Relaxed structures: P4/mmm Sr2Nb5O9(001) on I-4 Zr3Te(100)

4 cells of Sr2Nb5O9(001) on 1 of Zr3Te(100), with [110] along [001]; the film is strained by −2.9% and −3.5% in the plane and +2.0% along its normal. The learned potential PET-MAD placed the film on the substrate, for up to three pairs of terminations. DFT then relaxed up to 6 Å on each side of the interface, with the rest of the substrate held and the rest of the film rigid, and the same atoms of each slab alone.

The interface (20 Nb, 36 O, 8 Sr, 12 Te and 36 Zr atoms), relaxed in r2SCAN+rVV10:
112
Lattice="5.649 0 0 0 11.3652 0 0 0 40.96" pbc="T T F"
Zr 1.402 6.014 6.529
Te 4.211 5.896 6.765
Zr 2.754 8.556 6.909
Zr 0.042 2.401 7.289
Te 1.105 10.938 7.624
Zr 2.689 3.625 7.94
Zr 5.635 8.117 8.192
Zr 3.966 11.13 8.697
Zr 0.165 4.78 9.187
Zr 2.712 6.822 9.326
Te 4.326 2.397 9.922
Zr 1.472 1.55 9.968
Zr 1.541 9.754 10.418
Te 4.376 8.969 10.676
Zr 2.6 4.495 11.238
Zr 0.235 6.626 11.485
Zr 4.114 0.216 11.87
Zr 0.075 3.214 12.379
Te 1.282 0.367 12.667
Zr 2.75 7.799 12.732
Te 4.106 5.316 13.541
Zr 5.574 9.249 13.477
Zr 2.899 2.469 13.829
Zr 1.289 5.466 14.338
Zr 3.04 10.431 14.775
Zr 5.433 1.17 15.011
Te 1.543 8.087 15.579
Zr 4.36 7.29 15.729
Zr 4.36 4.075 16.162
Te 1.543 3.278 16.312
Zr 5.433 10.195 16.88
Zr 3.04 0.935 17.116
Zr 1.219 5.885 17.54
Zr 2.902 8.921 18.064
Te 4.022 6.077 18.338
Zr 5.539 2.138 18.406
Zr 2.715 3.546 19.108
Te 1.289 11.041 19.258
Zr 0.092 8.118 19.461
Zr 4.135 11.214 19.998
Zr 0.08 4.697 20.379
Zr 2.496 6.717 20.728
Te 4.203 2.334 21.256
Zr 1.305 1.656 21.591
Te 4.154 8.99 21.676
Zr 1.386 9.909 21.946
Zr 2.56 4.314 22.509
Zr 5.573 6.536 22.776
Nb 5.403 3.536 23.576
O 1.228 2.142 23.882
Nb 2.669 0.708 24.089
O 1.112 5.024 24.096
O 4.047 4.996 24.137
O 1.335 10.502 24.091
O 4.044 2.172 24.241
Nb 2.615 6.503 24.174
O 4.124 7.723 24.325
O 1.087 7.765 24.278
Nb 5.364 9.281 24.27
O 4.082 10.741 24.264
Nb 1.212 2.149 26.132
O 2.609 3.583 26.112
Nb 1.233 10.704 26.229
O 5.444 0.746 26.257
Nb 4.021 2.162 26.28
Nb 1.202 4.989 26.286
Nb 4.022 4.987 26.303
O 5.437 6.403 26.279
O 2.625 9.252 26.289
Nb 1.218 7.82 26.377
Nb 4.032 7.829 26.429
Nb 4.04 10.693 26.361
Nb 2.61 0.752 28.295
Nb 5.435 3.559 28.288
Nb 2.611 6.395 28.338
Nb 5.447 9.264 28.346
O 1.199 2.159 28.359
O 1.209 10.688 28.426
O 4.022 2.16 28.491
O 1.21 4.963 28.456
O 4.031 4.981 28.483
O 1.207 7.828 28.529
O 4.032 10.699 28.518
O 4.031 7.825 28.56
Sr 5.442 0.741 30.27
Sr 2.618 3.582 30.27
Sr 5.442 6.424 30.27
Sr 2.618 9.265 30.27
O 2.607 0.727 30.47
O 5.432 3.568 30.47
O 2.607 6.409 30.47
O 5.432 9.251 30.47
Nb 2.614 0.736 32.449
Nb 5.439 3.577 32.449
Nb 2.614 6.418 32.449
Nb 5.439 9.26 32.449
O 1.204 2.157 32.46
O 4.023 2.155 32.461
O 1.199 4.996 32.461
O 4.028 4.998 32.46
O 1.204 7.84 32.46
O 4.023 7.837 32.461
O 1.199 10.679 32.461
O 4.028 10.681 32.46
Sr 5.446 0.745 34.209
Sr 2.622 3.586 34.209
Sr 5.446 6.428 34.209
Sr 2.622 9.269 34.209
O 2.603 0.718 34.452
O 5.428 3.559 34.452
O 2.603 6.401 34.452
O 5.428 9.242 34.452

The strained slab of P4/mmm Sr2Nb5O9(001) alone (20 Nb, 36 O and 8 Sr atoms), relaxed in r2SCAN+rVV10:
64
Lattice="5.649 0 0 0 11.3652 0 0 0 24" pbc="T T F"
O 1.253 2.158 6.877
O 4.078 2.158 6.876
O 1.254 4.998 6.876
O 4.077 4.999 6.877
O 1.252 7.84 6.877
O 4.079 7.84 6.876
O 1.254 10.681 6.876
O 4.077 10.682 6.877
Nb 2.665 0.739 6.968
Nb 5.49 3.58 6.968
Nb 2.665 6.421 6.968
Nb 5.49 9.262 6.969
Nb 1.252 2.159 8.956
Nb 4.077 2.158 8.955
Nb 1.252 4.999 8.955
Nb 4.077 5 8.956
Nb 1.252 7.841 8.956
Nb 4.077 7.841 8.955
Nb 1.252 10.682 8.955
Nb 4.077 10.682 8.956
O 5.49 0.737 9.112
O 2.665 3.579 9.112
O 5.489 6.42 9.112
O 2.665 9.261 9.112
Nb 2.665 0.736 11.043
Nb 5.49 3.578 11.043
Nb 2.665 6.419 11.043
Nb 5.49 9.26 11.043
O 1.254 2.158 11.164
O 4.077 2.157 11.164
O 1.253 4.998 11.164
O 4.079 4.999 11.164
O 1.254 7.841 11.164
O 4.077 7.84 11.164
O 1.253 10.681 11.164
O 4.079 10.682 11.164
Sr 5.495 0.743 12.954
Sr 2.67 3.584 12.954
Sr 5.495 6.425 12.954
Sr 2.67 9.267 12.954
O 2.66 0.728 13.153
O 5.484 3.57 13.153
O 2.66 6.411 13.153
O 5.484 9.252 13.153
Nb 2.666 0.737 15.132
O 1.256 2.159 15.144
O 4.075 2.156 15.145
Nb 5.491 3.579 15.132
O 1.251 4.997 15.145
O 4.08 5 15.144
Nb 2.666 6.42 15.132
O 1.256 7.841 15.144
O 4.075 7.839 15.145
Nb 5.491 9.261 15.132
O 1.251 10.68 15.145
O 4.08 10.683 15.144
Sr 5.498 0.747 16.893
Sr 2.674 3.588 16.893
Sr 5.498 6.429 16.893
Sr 2.674 9.27 16.893
O 2.655 0.72 17.136
O 5.48 3.561 17.136
O 2.655 6.402 17.136
O 5.48 9.243 17.136

The interface (20 Nb, 36 O, 8 Sr, 12 Te and 36 Zr atoms), relaxed in r2SCAN+rVV10:
112
Lattice="5.649 0 0 0 11.3652 0 0 0 40.96" pbc="T T F"
Zr 2.995 10.368 6.511
Te 1.529 7.871 6.607
Zr 5.625 1.153 6.736
Zr 4.368 7.285 7.178
Te 1.676 3.407 7.519
Zr 4.484 4.068 7.773
Zr 5.558 10.129 8.225
Zr 3.006 0.897 8.542
Zr 1.305 5.983 8.879
Zr 2.88 8.875 9.332
Zr 5.643 2.107 9.746
Te 4.13 6.099 9.742
Zr 2.779 3.608 10.53
Te 1.29 10.957 10.616
Zr 0.07 8.172 10.897
Zr 4.117 11.121 11.427
Zr 0.216 4.748 11.819
Zr 2.609 6.853 12.054
Te 4.367 2.404 12.622
Zr 1.535 1.607 12.773
Zr 1.535 9.758 13.206
Te 4.367 8.961 13.356
Zr 2.609 4.512 13.924
Zr 0.216 6.617 14.159
Zr 4.114 0.216 14.597
Zr 0.075 3.214 15.105
Te 1.282 0.367 15.393
Zr 2.75 7.799 15.458
Zr 5.574 9.249 16.203
Te 4.106 5.316 16.268
Zr 2.899 2.469 16.556
Zr 1.289 5.466 17.064
Zr 3.026 10.409 17.462
Zr 5.441 1.172 17.727
Te 1.56 8.051 18.33
Zr 4.376 7.242 18.545
Zr 4.318 4.085 18.886
Te 1.496 3.315 19.037
Zr 5.395 10.14 19.516
Zr 3.072 0.977 19.709
Zr 1.354 5.889 20.425
Zr 3.035 8.827 20.807
Zr 5.411 2.202 21.084
Te 4.181 5.97 21.246
Te 1.338 11.106 21.596
Zr 2.648 3.481 21.823
Zr 0.233 8.305 22.349
Zr 4.04 11.168 22.854
Nb 1.13 5.458 23.621
O 2.543 4.016 23.989
O 5.489 6.992 24.126
O 5.336 9.733 24.129
O 2.714 1.146 24.224
O 5.341 1.131 24.235
Nb 4.09 2.698 24.183
O 2.486 6.776 24.246
Nb 3.813 8.221 24.166
O 5.449 4.157 24.263
O 2.649 9.81 24.283
Nb 1.196 11.173 24.339
O 1.167 2.646 26.215
Nb 2.607 4.033 26.231
O 3.985 5.476 26.197
O 1.156 8.303 26.243
Nb 2.591 1.235 26.343
Nb 5.416 4.085 26.34
Nb 2.545 6.857 26.346
Nb 5.354 6.922 26.281
Nb 5.385 9.713 26.33
O 3.991 11.154 26.305
Nb 5.411 1.222 26.381
Nb 2.573 9.721 26.397
Nb 3.988 2.653 28.333
Nb 1.159 5.473 28.324
Nb 3.99 8.297 28.345
O 2.572 4.062 28.441
Nb 1.162 11.159 28.359
O 2.582 1.219 28.509
O 5.406 1.229 28.526
O 5.402 4.066 28.52
O 2.568 6.884 28.522
O 5.399 6.887 28.481
O 2.571 9.723 28.54
O 5.393 9.732 28.494
Sr 1.167 2.641 30.293
Sr 3.991 5.482 30.293
Sr 1.167 8.324 30.293
Sr 3.991 11.165 30.293
O 3.981 2.627 30.492
O 1.156 5.468 30.492
O 3.981 8.31 30.492
O 1.156 11.151 30.492
O 2.572 1.214 32.484
O 5.401 1.216 32.483
Nb 3.987 2.636 32.471
O 2.577 4.057 32.483
O 5.396 4.055 32.484
Nb 1.163 5.477 32.471
O 2.572 6.896 32.484
O 5.401 6.899 32.483
Nb 3.987 8.319 32.471
O 2.577 9.74 32.483
O 5.396 9.737 32.484
Nb 1.163 11.16 32.471
Sr 1.17 2.645 34.232
Sr 3.995 5.486 34.232
Sr 1.17 8.328 34.232
Sr 3.995 11.169 34.232
O 3.976 2.618 34.475
O 1.152 5.46 34.475
O 3.976 8.301 34.475
O 1.152 11.142 34.475

The interface (20 Nb, 36 O, 8 Sr, 12 Te and 36 Zr atoms), relaxed in r2SCAN+rVV10:
112
Lattice="5.649 0 0 0 11.3652 0 0 0 43.2" pbc="T T F"
Zr 1.402 6.014 7.497
Te 4.211 5.896 7.732
Zr 2.754 8.556 7.876
Zr 0.042 2.401 8.256
Te 1.105 10.938 8.591
Zr 2.689 3.625 8.907
Zr 5.635 8.117 9.159
Zr 3.966 11.13 9.664
Zr 0.165 4.78 10.154
Zr 2.712 6.822 10.293
Zr 1.472 1.55 10.935
Te 4.326 2.397 10.889
Zr 1.541 9.754 11.385
Te 4.376 8.969 11.643
Zr 2.6 4.495 12.205
Zr 0.235 6.626 12.452
Zr 4.114 0.216 12.837
Zr 0.075 3.214 13.346
Te 1.282 0.367 13.634
Zr 2.75 7.799 13.699
Zr 5.574 9.249 14.444
Te 4.106 5.316 14.508
Zr 2.899 2.469 14.796
Zr 1.289 5.466 15.305
Zr 3.04 10.431 15.742
Zr 5.433 1.17 15.978
Te 1.543 8.087 16.546
Zr 4.36 7.29 16.696
Zr 4.36 4.075 17.129
Te 1.543 3.278 17.279
Zr 5.433 10.195 17.847
Zr 3.04 0.935 18.083
Zr 1.244 5.889 18.493
Zr 2.903 8.913 18.992
Zr 5.588 2.074 19.345
Te 4.053 6.073 19.304
Zr 2.78 3.558 20.111
Te 1.243 10.907 20.223
Zr 0.045 8.16 20.416
Zr 4.061 11.232 20.971
Zr 0.166 4.72 21.361
Zr 2.637 6.983 21.68
Zr 1.473 1.66 22.109
Te 4.307 2.35 22.412
Te 4.46 9.177 22.866
Zr 1.71 9.88 23.024
Zr 2.592 4.487 23.349
Zr 5.637 6.717 23.41
O 2.135 10.043 25.31
O 2.477 4.314 25.413
O 5.406 6.763 25.441
Sr 2.482 1.327 25.492
Sr 5.402 3.998 25.525
O 5.278 1.34 25.579
Sr 2.576 7.169 25.609
Sr 5.276 10.141 25.729
O 3.985 8.612 27.283
O 1.217 2.656 27.442
O 1.157 8.345 27.426
O 3.707 0.102 27.461
Nb 5.28 1.411 27.515
O 4.027 2.989 27.476
Nb 2.467 4.247 27.521
O 3.691 5.822 27.535
Nb 5.287 7.037 27.486
Nb 2.421 9.911 27.456
O 0.881 5.465 27.564
O 0.89 11.205 27.632
O 2.494 9.835 29.426
O 5.234 1.432 29.489
O 2.458 4.188 29.47
O 5.251 7.126 29.457
Sr 2.439 1.375 29.631
Sr 5.264 4.221 29.655
Sr 2.441 7.078 29.651
Sr 5.257 9.895 29.661
O 1.027 2.801 31.443
O 3.852 2.802 31.442
O 1.028 5.643 31.442
O 3.852 5.642 31.443
O 1.027 8.484 31.443
O 3.852 8.484 31.442
O 1.028 11.326 31.442
O 3.852 11.325 31.443
Nb 5.265 1.381 31.566
Nb 2.44 4.222 31.566
Nb 5.265 7.063 31.566
Nb 2.44 9.905 31.566
O 2.439 1.38 33.471
O 5.264 4.221 33.471
O 2.439 7.063 33.471
O 5.264 9.904 33.471
Nb 1.028 2.804 33.648
Nb 3.855 2.798 33.646
Nb 1.031 5.639 33.646
Nb 3.852 5.645 33.648
Nb 1.028 8.486 33.648
Nb 3.855 8.481 33.646
Nb 1.031 11.322 33.646
Nb 3.852 11.328 33.648
Nb 5.266 1.388 35.635
Nb 2.442 4.229 35.635
Nb 5.266 7.07 35.635
Nb 2.442 9.912 35.635
O 1.024 2.809 35.744
O 3.854 2.806 35.744
O 1.03 5.648 35.744
O 3.849 5.651 35.744
O 1.024 8.492 35.744
O 3.854 8.489 35.744
O 1.03 11.33 35.744
O 3.849 11.333 35.744

The strained slab of P4/mmm Sr2Nb5O9(001) alone (20 Nb, 36 O and 8 Sr atoms), relaxed in r2SCAN+rVV10:
64
Lattice="5.649 0 0 0 11.3652 0 0 0 24" pbc="T T F"
O 5.27 1.209 6.9
O 2.36 4.363 6.902
O 5.233 6.805 6.893
O 2.337 10.131 6.894
Sr 2.491 1.317 6.993
Sr 5.358 4.263 6.991
Sr 2.501 6.937 6.98
Sr 5.359 10.01 6.979
O 1.237 8.259 8.749
O 4.058 8.676 8.715
O 1.244 2.573 8.811
O 4.065 2.998 8.772
O 3.641 0.159 8.936
Nb 5.272 1.366 8.879
Nb 2.449 4.207 8.88
Nb 5.27 7.049 8.852
Nb 2.447 9.888 8.852
O 0.815 5.413 8.975
O 3.632 5.841 8.953
O 0.807 11.095 8.988
O 5.248 1.436 10.848
O 2.451 4.14 10.848
O 5.254 7.131 10.83
O 2.455 9.81 10.83
Sr 2.424 1.363 11.048
Sr 2.422 7.05 11.047
Sr 5.249 4.204 11.05
Sr 5.247 9.882 11.051
O 1.016 2.785 12.836
O 3.841 2.786 12.835
O 1.016 5.627 12.835
O 3.84 5.626 12.836
O 1.016 8.468 12.836
O 3.841 8.468 12.835
O 1.016 11.309 12.835
O 3.84 11.309 12.836
Nb 5.253 1.365 12.96
Nb 2.429 4.206 12.96
Nb 5.253 7.047 12.96
Nb 2.429 9.889 12.96
O 2.428 1.364 14.864
O 5.252 4.205 14.864
O 2.428 7.047 14.864
O 5.252 9.888 14.864
Nb 1.016 2.787 15.041
Nb 3.844 2.782 15.039
Nb 1.019 5.623 15.039
Nb 3.841 5.629 15.041
Nb 1.016 8.47 15.041
Nb 3.844 8.465 15.039
Nb 1.019 11.306 15.039
Nb 3.841 11.311 15.041
Nb 5.255 1.372 17.028
Nb 2.43 4.213 17.028
Nb 5.255 7.054 17.028
Nb 2.43 9.896 17.028
O 1.012 2.793 17.137
O 3.843 2.79 17.137
O 1.018 5.632 17.137
O 3.837 5.634 17.137
O 1.012 8.476 17.137
O 3.843 8.473 17.137
O 1.018 11.314 17.137
O 3.837 11.317 17.137
